Relaxed crystal structures

Tl2HfTe3 (P21/m), relaxed in HSE06:
{"group": "P2_1/m", "cell": {"a": 8.582, "b": 4.216, "c": 11.532, "beta": 96.04}, "sites": [["Tl", "2e", 0.0643, 0.25, 0.1525], ["Tl", "2e", 0.7424, 0.25, 0.4884], ["Hf", "2e", 0.4086, 0.25, 0.8332], ["Te", "2e", 0.1232, 0.25, 0.6931], ["Te", "2e", 0.4421, 0.25, 0.2885], ["Te", "2e", 0.6916, 0.25, 0.0129]]}

SrHf(BO3)2 (R-3), relaxed in HSE06:
{"group": "R-3", "cell": {"a": 5.024, "c": 16.745}, "sites": [["Sr", "3a", 0, 0, 0], ["Hf", "3b", 0, 0, 0.5], ["B", "6c", 0, 0, 0.239], ["O", "18f", 0.0366, 0.4265, 0.907]]}

HfSe2I2 (C2/m), relaxed in HSE06:
{"group": "C2/m", "cell": {"a": 7.35, "b": 12.738, "c": 8.188, "beta": 101.79}, "sites": [["Hf", "4g", 0, 0.136, 0], ["Se", "4i", 0.0718, 0, 0.2667], ["Se", "4i", 0.286, 0, 0.0932], ["I", "8j", 0.2303, 0.2917, 0.2134]]}
